Relaxed structures from a DFT study of an O vacancy near the interface of amorphous HfO2 on amorphous In2O3

They can include metastable forms and reference structures, such as a clean host or a free molecule. Learned potentials proposed many of the starting structures, and made any amorphous part.

A reaction's end (H2Hf40In52O157), relaxed in HSE06:
251
Lattice="11 0 0 0 11 0 0 0 26.2338" pbc="T T T"
H 4.062 6.591 0.015
O 10.943 9.436 -0.002
Hf 7.732 8.159 0.192
O 5.92 9.528 0.177
O 9.535 7.204 0.317
O 10.727 4.359 0.368
Hf 6.451 5.078 0.544
In 9.827 0.129 0.636
O 1.042 0.767 0.574
O 7.708 0.914 0.714
In 1.425 5.556 0.667
H 4.01 6.256 0.69
O 2.559 3.699 0.911
O 2.89 9.668 1.127
In 5.695 0.425 1.349
In 0.683 2.78 1.387
O 6.391 7.166 1.536
O 3.737 1.346 1.57
In 4.563 8.505 1.614
O 8.637 9.404 1.62
In 10.742 8.283 1.903
O 9.855 1.817 1.959
O 1.57 7.189 2.014
In 7.95 2.717 2.092
O 5.241 4.781 2.107
O 7.964 4.834 2.366
In 2.102 0.12 2.462
O 6.052 2.041 2.636
In 4.099 3.112 2.706
O 0.783 4.74 2.772
O 5.515 10.004 2.965
O 0.239 10.067 3.031
O 1.304 1.935 3.269
In 7.496 9.32 3.327
In 9.834 5.258 3.391
O 4.25 7.441 3.439
In 6.077 6.106 3.521
O 9.943 7.342 3.614
In 2.244 6.45 3.798
In 10.205 1.492 4.009
O 3.35 4.534 4.15
O 8.158 2.196 4.169
O 7.136 7.648 4.37
O 2.635 10.581 4.506
O 4.303 2.07 4.645
In 1.448 3.638 4.589
In 6.261 1.087 4.654
O 10.33 3.491 4.692
In 4.141 9.054 4.916
O 7.813 10.616 4.876
In 0.738 9.617 5.044
O 2.185 8.057 5.251
O 6.268 5.078 5.391
O 9.098 5.478 5.526
O 1.233 5.609 5.536
In 8.878 7.504 5.564
O 10.631 0.465 5.701
In 8.191 3.612 5.735
In 4.662 3.775 5.846
In 3.13 0.913 6.136
O 5.024 10.712 6.106
O 1.717 2.541 6.339
O 6.564 2.462 6.317
O 10.253 8.89 6.375
O 4.542 7.948 6.686
In 8.904 10.522 6.665
In 10.707 4.991 6.88
In 2.556 6.755 6.985
O 7.518 7.884 7.121
In 5.94 6.365 7.211
O 4.092 5.245 7.259
O 4.097 2.376 7.491
O 9.604 3.19 7.452
In 0.286 1.62 7.55
O 1.831 10.947 7.649
In 5.658 9.386 7.887
In 5.912 1.432 7.979
O 1.471 5.035 8.114
O 7.334 10.803 8.071
O 9.944 6.393 8.224
O 10.06 0.136 8.381
O 1.57 7.734 8.506
In 2.91 3.686 8.603
O 7.238 5.148 8.618
In 0.382 9.399 8.597
In 8.214 7.238 9.044
O 4.659 10.978 9.046
O 5.947 7.704 9.111
O 1.462 2.214 9.378
In 8.741 3.606 9.403
In 2.645 0.419 9.646
In 0.555 6.159 9.6
O 6.549 2.381 9.706
O 9.568 8.875 9.663
In 8.588 10.837 9.998
O 4.035 4.277 10.178
In 6.032 4.465 10.219
O 10.441 4.47 10.159
O 1.375 10.004 10.456
O 9.324 1.862 10.629
In 5.555 0.829 10.95
O 6.662 10.032 10.864
In 0.373 2.909 11.135
O 7.942 7.334 11.157
In 5.678 8.025 11.17
O 3.587 7.448 11.264
O 3.586 1.196 11.384
O 7.827 4.269 11.353
O 0.493 7.143 11.408
O 1.734 4.633 11.683
O 5.75 5.928 11.728
In 9.719 8.279 11.772
In 2.012 8.605 11.852
In 3.672 5.439 11.97
O 9.062 10.289 12.048
O 6.774 1.174 12.54
In 8.301 2.587 12.458
In 7.682 5.915 12.714
O 0.959 1.582 12.758
O 10.258 3.678 12.938
In 0.227 5.514 12.898
In 3.033 2.31 13.091
O 4.507 3.716 13.126
O 5.854 8.679 13.2
In 7.23 10.243 13.218
In 10.526 -0.001 13.308
O 0.218 9.047 13.272
O 9.531 6.807 13.37
O 3.134 9.089 13.542
O 9.295 1.546 14.031
O 7.236 3.453 14.211
O 4 6.093 14.165
O 1.677 3.854 14.295
O 3.679 1.032 14.619
Hf 0.151 2.642 14.622
O 6.769 5.998 14.568
O 0.807 6.401 14.713
Hf 4.535 8.097 14.708
O 8.761 9.264 14.681
Hf 5.453 4.316 14.802
In 2.28 10.446 14.812
O 0.534 0.536 15.147
Hf 10.475 8.013 15.095
O 6.932 0.336 15.165
Hf 2.464 5.491 15.51
Hf 7.977 2.189 15.634
O 9.717 3.606 15.693
O 1.228 8.83 15.699
O 6.177 8.387 15.851
O 3.664 3.874 15.965
O 3.88 9.755 16.075
Hf 4.97 0.616 16.186
O 5.944 2.583 16.293
O 9.268 6.511 16.267
O 3.359 7.18 16.324
Hf 7.187 6.825 16.434
Hf 8.13 10.055 16.475
O 9.183 0.808 16.608
O 0.945 2.436 16.634
O 5.762 5.346 16.706
O 10.082 9.337 16.899
Hf 9.429 4.728 17.302
Hf 0.134 0.761 17.395
O 1.79 5.05 17.375
Hf 2.304 8.532 17.357
O 8.075 3.222 17.498
O 6.292 10.693 17.477
O 3.713 1.159 17.637
Hf 2.635 3.123 17.653
O 7.873 8.361 17.758
O 1.552 10.412 17.891
Hf 6.28 3.975 18.001
O 0.708 7.48 18.128
O 7.683 5.607 18.261
O 4.459 3.42 18.597
O 10.661 4.438 18.791
Hf 9.964 8.599 18.805
O 8.537 10.355 18.833
O 1.565 1.665 18.974
O 10.142 1.539 19.054
Hf 6.628 9.651 19.108
O 3.23 9.04 19.172
Hf 1.265 5.812 19.343
Hf 2.978 0.142 19.36
O 5.889 7.821 19.385
O 2.197 3.89 19.648
O 3.189 6.278 19.581
O 9.084 7.186 19.918
O 5.026 10.702 19.91
Hf 0.309 2.909 20.128
O 6.202 4.43 20.117
Hf 7.187 6.378 20.226
O 10.55 9.874 20.26
Hf 9.022 0.556 20.435
Hf 4.067 7.682 20.497
O 7.299 1.771 20.642
Hf 4.174 3.638 20.566
O 0.536 7.407 20.635
O 3.744 1.669 20.815
O 7.245 10.209 21.065
O 0.343 4.877 21.173
O 1.997 10.715 21.222
O 8.486 5.097 21.296
O 9.69 2.414 21.383
Hf 5.694 0.747 21.521
O 5.518 6.653 21.506
Hf 0.891 9.072 21.737
Hf 9.967 6.498 21.819
Hf 7.487 3.475 21.851
O 1.213 2.436 21.973
O 3.307 4.697 22.014
O 7.844 7.537 22.035
O 2.811 8.07 22.029
O 5.468 2.799 22.171
O 9.386 0.064 22.395
O 10.062 8.47 22.652
O 4.342 10.903 22.735
Hf 2.576 1.039 22.798
Hf 8.106 9.496 22.863
Hf 1.427 4.417 22.964
O 0.755 6.419 23.135
O 6.479 4.786 23.207
Hf 10.348 1.694 23.279
Hf 6.456 6.811 23.384
O 6.872 0.308 23.536
O 8.328 2.874 23.597
O 6.205 8.838 23.632
Hf 4.486 4.431 23.745
O 0.907 0.519 23.78
O 3.117 2.798 23.836
O 9.351 6.199 23.897
O 1.179 8.961 23.87
O 10.926 3.541 23.971
O 4.548 6.494 23.957
Hf 2.603 7.269 23.973
O 2.564 5.196 24.487
Hf 5.037 10.268 24.555
Hf 10.5 7.819 24.715
O 8.621 8.975 24.79
O 3.183 0.42 24.879
O 3.534 8.876 24.926
O 9.425 1.087 25.035
Hf 7.471 1.661 25.032
In 9.395 4.493 25.049
O 6.99 6.488 25.403
O 5.49 1.167 25.545
O 1.263 7.179 25.605
Hf 1.839 10.078 25.567
O 5.09 4.029 25.655
In 3.576 2.3 25.878
O 7.753 3.588 26.148

A reaction's end (H2Hf40In52O157), relaxed in HSE06:
251
Lattice="11 0 0 0 11 0 0 0 26.2338" pbc="T T T"
O 10.842 9.521 0.031
O 7.915 3.788 0.088
Hf 6.263 5.026 0.246
Hf 7.658 8.063 0.24
O 9.559 7.162 0.279
O 10.995 4.49 0.457
In 1.764 5.618 0.493
H 3.857 6.512 0.508
O 5.812 9.212 0.476
In 9.719 0.215 0.578
O 1.073 0.829 0.568
O 7.638 0.963 0.734
O 2.758 3.644 0.931
O 2.73 9.679 1.096
In 4.05 8.103 1.236
In 0.802 2.83 1.416
In 5.708 0.197 1.476
O 6.876 6.684 1.513
O 3.788 1.228 1.631
O 8.618 9.361 1.652
O 9.928 1.87 1.912
In 10.758 8.263 1.869
O 5.5 4.532 2.023
O 1.602 7.164 2.007
In 7.963 2.688 2.14
In 2.119 0.099 2.476
O 6.099 1.926 2.701
In 4.204 3.013 2.721
O 1.011 4.699 2.907
O 0.264 10.058 3.096
O 8.21 4.513 3.204
O 1.388 1.904 3.289
O 4.31 7.442 3.277
O 5.683 10.147 3.349
In 6.441 5.866 3.417
In 7.563 9.194 3.38
In 10.139 5.25 3.601
O 10.059 7.349 3.671
In 2.384 6.357 3.755
In 10.335 1.351 3.945
O 8.291 1.827 4.132
O 3.489 4.479 4.164
O 7.223 7.507 4.394
O 2.737 10.494 4.511
In 6.345 0.897 4.629
O 4.338 2.003 4.674
O 10.427 3.345 4.733
In 1.567 3.566 4.675
In 4.288 8.979 4.771
O 7.916 10.335 5.032
In 0.861 9.521 5.064
O 2.302 7.951 5.222
In 8.303 3.554 5.419
O 6.366 5.029 5.394
O 1.268 5.53 5.578
In 8.976 7.459 5.597
O 10.769 0.387 5.702
O 9.264 5.437 5.674
In 4.791 3.714 5.828
In 3.237 0.842 6.136
O 6.704 2.42 6.19
O 5.157 10.747 6.188
O 1.842 2.49 6.415
O 10.405 8.803 6.435
O 4.699 7.949 6.574
In 9.062 10.469 6.696
In 2.609 6.668 6.967
In 10.762 4.906 7.051
In 6.035 6.337 7.135
O 4.188 5.221 7.228
O 7.637 7.826 7.156
O 9.691 3.063 7.438
In 0.366 1.547 7.543
O 4.235 2.352 7.472
O 1.937 10.859 7.589
In 6.037 1.352 7.825
In 5.779 9.332 7.839
O 7.461 10.756 8.082
O 1.587 4.969 8.15
O 10.192 0.042 8.4
O 10.101 6.402 8.355
O 1.7 7.636 8.536
In 2.988 3.578 8.579
O 7.292 5.137 8.595
In 0.415 9.222 8.608
O 4.757 10.931 8.959
In 8.292 7.142 9.078
O 5.975 7.657 9.081
In 8.73 3.46 9.332
O 1.552 2.114 9.369
In 2.717 0.295 9.561
O 6.652 2.371 9.551
In 0.728 6.014 9.74
O 9.589 8.838 9.697
O 10.489 4.293 9.98
In 8.678 10.778 10.011
O 4.076 4.161 10.199
In 6.061 4.465 10.164
O 1.436 9.923 10.395
O 9.328 1.777 10.617
In 5.658 0.794 10.773
O 6.697 9.977 10.833
In 0.4 2.859 11.113
In 5.687 7.978 11.139
O 7.941 7.28 11.171
O 3.695 1.049 11.27
O 7.84 4.24 11.294
O 3.584 7.426 11.269
O 0.464 7.157 11.443
O 1.681 4.779 11.525
O 5.749 5.882 11.712
In 9.694 8.257 11.818
In 1.996 8.587 11.869
In 3.669 5.419 11.955
O 9.012 10.263 12.087
In 8.302 2.571 12.412
O 6.724 1.204 12.459
In 7.679 5.848 12.728
O 1.131 1.745 12.773
In 3.185 2.145 12.935
O 10.237 3.686 12.856
In 0.248 5.517 12.976
O 4.418 3.726 13.133
O 5.805 8.671 13.161
In 7.112 10.267 13.159
O 0.185 9.025 13.312
O 9.504 6.772 13.405
O 3.106 9.101 13.542
In 10.195 10.795 13.702
O 9.275 1.606 14.016
O 7.187 3.466 14.164
O 3.999 6.116 14.184
O 1.504 4.119 14.298
Hf 0.174 2.683 14.549
O 3.696 1.012 14.58
O 6.746 5.998 14.578
Hf 4.507 8.131 14.716
O 8.776 9.374 14.655
Hf 5.401 4.34 14.809
O 0.812 6.53 14.755
In 2.245 10.48 14.782
O 6.898 0.362 15.133
O 0.518 0.589 15.133
Hf 10.466 7.999 15.157
Hf 2.443 5.551 15.539
Hf 7.945 2.228 15.612
O 9.688 3.616 15.659
O 1.181 8.931 15.726
O 6.198 8.438 15.797
O 3.596 3.899 15.949
O 3.849 9.799 16.07
Hf 4.928 0.651 16.201
O 5.899 2.624 16.267
O 9.212 6.522 16.265
O 3.332 7.259 16.331
Hf 7.142 6.843 16.446
Hf 8.063 10.08 16.498
O 9.157 0.821 16.574
O 0.941 2.494 16.583
O 5.7 5.37 16.708
O 9.997 9.3 16.886
Hf 9.392 4.731 17.277
Hf 0.108 0.864 17.412
O 1.758 5.107 17.394
Hf 2.26 8.604 17.369
O 8.028 3.241 17.475
O 6.253 10.742 17.475
O 3.656 1.202 17.63
Hf 2.587 3.188 17.677
O 7.802 8.385 17.766
O 1.47 10.478 17.918
Hf 6.23 3.996 18.008
O 0.664 7.531 18.11
O 7.641 5.622 18.242
O 4.405 3.46 18.613
O 10.613 4.479 18.782
Hf 9.916 8.638 18.82
O 8.487 10.398 18.816
O 1.505 1.754 18.954
O 10.088 1.599 19.061
Hf 6.57 9.708 19.131
O 3.174 9.124 19.169
Hf 2.924 0.219 19.383
Hf 1.201 5.87 19.353
O 5.823 7.887 19.351
O 3.114 6.356 19.579
O 2.142 3.961 19.678
O 9.029 7.225 19.91
O 4.972 10.762 19.914
O 6.153 4.472 20.094
Hf 0.245 2.976 20.157
Hf 7.139 6.416 20.192
O 10.476 9.934 20.262
Hf 8.959 0.607 20.445
Hf 4.005 7.755 20.482
O 7.236 1.806 20.619
Hf 4.125 3.696 20.604
O 0.454 7.468 20.614
O 3.656 1.728 20.819
O 7.2 10.247 21.071
O 0.27 4.931 21.187
O 1.889 10.81 21.216
O 8.411 5.159 21.307
O 9.608 2.479 21.389
O 5.461 6.682 21.409
Hf 5.641 0.798 21.551
Hf 0.816 9.143 21.72
Hf 9.899 6.544 21.833
Hf 7.419 3.514 21.854
O 1.146 2.537 21.995
O 7.78 7.586 22.031
O 2.739 8.183 21.994
O 5.41 2.821 22.133
O 3.254 4.705 22.093
O 9.31 0.121 22.408
O 9.994 8.523 22.643
O 4.233 10.923 22.711
Hf 2.458 1.108 22.815
Hf 8.058 9.54 22.893
Hf 1.356 4.46 22.996
O 0.747 6.484 23.107
O 6.353 4.837 23.185
Hf 10.172 1.797 23.341
Hf 6.321 6.856 23.301
O 6.734 0.398 23.509
O 8.154 2.855 23.575
O 6.158 8.883 23.62
O 4.399 6.577 23.749
O 0.779 0.648 23.819
O 1.108 9.077 23.833
O 3.037 2.84 23.905
Hf 4.424 4.436 23.858
O 9.371 6.257 23.916
Hf 2.529 7.346 23.937
O 10.805 3.652 24.008
Hf 4.926 10.233 24.477
O 2.472 5.255 24.587
Hf 10.437 7.907 24.708
O 3.092 0.434 24.815
O 8.562 9.003 24.82
O 3.455 8.903 24.959
O 9.254 1.205 25.051
Hf 7.213 1.776 25.065
O 5.546 3.256 25.326
In 9.523 4.736 25.302
O 6.897 6.564 25.272
H 4.634 5.296 25.597
O 1.225 7.337 25.599
Hf 1.721 10.155 25.561
O 5.437 0.767 25.689
In 3.643 2.145 25.905

A reaction's end (Hf40In52O157), relaxed in HSE06:
249
Lattice="11 0 0 0 11 0 0 0 26.2338" pbc="T T T"
O 10.899 9.495 -0.002
O 6.069 9.599 0.089
Hf 5.481 5.761 0.248
Hf 7.691 8.206 0.24
O 9.575 7.228 0.323
O 10.791 4.463 0.444
O 1.016 0.837 0.556
In 1.545 5.565 0.618
In 9.794 0.188 0.652
O 7.717 0.877 0.754
O 2.591 3.692 0.942
O 2.728 9.72 1.085
In 3.626 7.867 1.257
In 5.689 0.343 1.368
In 0.687 2.81 1.381
O 3.734 1.318 1.583
O 6.567 7.105 1.552
O 8.671 9.39 1.692
O 9.856 1.913 1.932
In 10.72 8.326 1.887
In 7.901 2.851 1.984
O 5.294 4.827 2.008
O 1.607 7.239 2.061
In 2.101 0.154 2.456
O 6.04 2.114 2.554
In 4.167 3.128 2.658
O 0.922 4.802 2.861
O 0.235 10.109 3.05
O 8.088 4.675 3.121
O 5.656 10.297 3.245
O 1.291 1.943 3.274
In 6.215 6.098 3.416
In 7.484 9.306 3.351
In 10.034 5.324 3.548
O 4.235 7.435 3.458
O 10.083 7.409 3.71
In 2.302 6.401 3.856
In 10.199 1.467 3.972
O 8.161 2.005 4.048
O 3.4 4.485 4.16
O 7.198 7.625 4.392
O 2.661 10.553 4.506
In 6.279 1.001 4.551
O 4.323 2.033 4.63
In 1.488 3.588 4.625
O 10.345 3.454 4.743
In 4.196 9.041 4.843
In 0.763 9.588 5.028
O 7.885 10.502 4.969
In 8.066 3.745 5.244
O 2.193 8.034 5.286
O 6.252 5.116 5.358
O 9.16 5.496 5.649
O 1.243 5.556 5.578
In 8.925 7.522 5.599
O 10.7 0.465 5.686
In 4.702 3.75 5.812
In 3.187 0.886 6.125
O 6.632 2.491 6.184
O 5.059 10.714 6.151
O 1.798 2.523 6.375
O 10.321 8.889 6.424
O 4.589 7.961 6.651
In 8.99 10.551 6.676
In 10.699 4.903 6.961
In 2.566 6.733 6.999
O 7.559 7.873 7.146
O 4.121 5.24 7.235
In 5.963 6.375 7.179
O 4.178 2.38 7.467
In 0.339 1.6 7.561
O 9.759 3.095 7.562
O 1.886 10.927 7.641
In 6.006 1.44 7.859
In 5.705 9.389 7.862
O 1.514 5.008 8.141
O 7.392 10.813 8.057
O 10.015 6.387 8.28
O 10.127 0.097 8.397
O 1.623 7.701 8.544
In 2.957 3.654 8.578
O 7.251 5.174 8.606
In 0.406 9.34 8.602
O 4.722 0.009 9.001
In 8.253 7.193 9.051
O 5.944 7.712 9.096
O 1.525 2.188 9.389
In 8.751 3.532 9.38
In 2.694 0.386 9.623
O 6.635 2.393 9.602
In 0.619 6.094 9.662
O 9.586 8.859 9.675
In 8.631 10.81 9.999
O 4.067 4.228 10.176
O 10.426 4.437 10.167
In 6.055 4.472 10.187
O 1.418 9.983 10.436
O 9.347 1.816 10.643
O 6.701 10.02 10.821
In 5.616 0.827 10.862
In 0.387 2.896 11.124
O 7.944 7.314 11.153
In 5.694 8.014 11.155
O 7.827 4.246 11.332
O 3.597 7.437 11.267
O 3.647 1.154 11.35
O 0.492 7.151 11.424
O 1.719 4.691 11.608
O 5.756 5.913 11.713
In 9.715 8.265 11.788
In 2.019 8.595 11.859
In 3.682 5.424 11.963
O 9.067 10.275 12.054
O 6.779 1.174 12.492
In 8.313 2.582 12.453
O 0.99 1.587 12.75
In 7.683 5.888 12.711
O 10.26 3.672 12.924
In 0.239 5.505 12.92
In 3.07 2.243 13.055
O 4.477 3.707 13.124
O 5.846 8.691 13.173
In 7.224 10.252 13.214
O 0.224 9.046 13.28
In 10.509 10.985 13.341
O 9.524 6.789 13.37
O 3.128 9.088 13.547
O 9.299 1.551 14.029
O 7.224 3.441 14.197
O 4.002 6.092 14.164
O 1.642 3.909 14.27
O 3.676 1.016 14.613
Hf 0.157 2.653 14.616
O 6.762 5.985 14.561
O 0.802 6.425 14.721
Hf 4.532 8.1 14.705
O 8.765 9.287 14.666
Hf 5.439 4.309 14.805
In 2.273 10.436 14.832
O 0.537 0.545 15.144
Hf 10.468 8.019 15.108
O 6.926 0.342 15.153
Hf 2.458 5.502 15.516
Hf 7.972 2.191 15.635
O 9.71 3.607 15.689
O 1.218 8.836 15.72
O 6.19 8.393 15.82
O 3.642 3.872 15.954
O 3.884 9.756 16.078
Hf 4.958 0.621 16.199
O 5.934 2.59 16.285
O 9.251 6.509 16.265
O 3.354 7.197 16.321
Hf 7.178 6.82 16.432
Hf 8.111 10.052 16.476
O 9.177 0.802 16.603
O 0.938 2.448 16.623
O 5.748 5.345 16.7
O 10.049 9.3 16.889
Hf 9.417 4.729 17.306
Hf 0.13 0.781 17.408
O 1.784 5.062 17.379
Hf 2.294 8.533 17.382
O 8.062 3.225 17.496
O 6.281 10.7 17.474
O 3.694 1.165 17.636
Hf 2.617 3.133 17.656
O 7.827 8.357 17.765
O 1.542 10.419 17.889
Hf 6.268 3.983 18.01
O 0.697 7.488 18.148
O 7.668 5.61 18.261
O 4.439 3.431 18.589
O 10.649 4.447 18.795
Hf 9.935 8.599 18.811
O 8.522 10.354 18.822
O 1.542 1.677 18.968
O 10.124 1.548 19.052
Hf 6.606 9.662 19.12
O 3.209 9.044 19.2
Hf 2.96 0.152 19.38
Hf 1.247 5.822 19.367
O 5.87 7.834 19.447
O 3.177 6.282 19.593
O 2.173 3.896 19.653
O 9.081 7.167 19.909
O 5.007 10.72 19.916
Hf 0.282 2.919 20.143
O 6.162 4.463 20.106
Hf 7.17 6.382 20.242
O 10.535 9.87 20.25
Hf 8.989 0.573 20.434
Hf 4.046 7.68 20.536
O 7.262 1.789 20.629
Hf 4.131 3.662 20.553
O 0.539 7.398 20.664
O 3.704 1.693 20.811
O 7.236 10.23 21.049
O 0.322 4.887 21.192
O 1.969 10.723 21.226
O 8.459 5.106 21.307
O 9.65 2.438 21.367
Hf 5.676 0.752 21.546
O 5.465 6.636 21.579
Hf 0.865 9.074 21.744
Hf 9.943 6.505 21.843
Hf 7.474 3.474 21.863
O 1.152 2.45 21.997
O 3.26 4.736 22.014
O 7.834 7.552 22.009
O 2.805 8.048 22.08
O 5.419 2.833 22.169
O 9.378 0.082 22.377
O 10.04 8.481 22.637
O 4.309 10.926 22.735
Hf 2.552 1.056 22.803
Hf 8.079 9.534 22.88
Hf 1.371 4.424 23.01
O 6.479 4.782 23.219
O 0.702 6.429 23.202
Hf 10.288 1.734 23.294
Hf 6.51 6.815 23.394
O 6.834 0.302 23.514
O 8.282 2.792 23.549
O 6.159 8.83 23.57
Hf 4.476 4.391 23.67
O 0.884 0.546 23.812
O 3.054 2.821 23.816
O 9.278 6.22 23.907
O 1.149 8.97 23.867
O 10.839 3.592 24.017
Hf 2.61 7.29 24.03
O 4.631 6.42 24.264
O 2.531 5.216 24.505
Hf 5.064 10.275 24.575
Hf 10.468 7.838 24.723
O 8.612 8.952 24.764
O 3.186 0.461 24.868
O 3.499 8.931 24.911
O 9.401 1.052 25.017
Hf 7.468 1.701 25.101
In 9.343 4.599 25.199
O 6.983 6.574 25.392
Hf 1.759 10.18 25.505
O 5.493 1.181 25.567
O 4.947 3.996 25.595
O 1.285 7.25 25.65
In 3.588 2.284 25.877
O 7.864 3.503 26.158
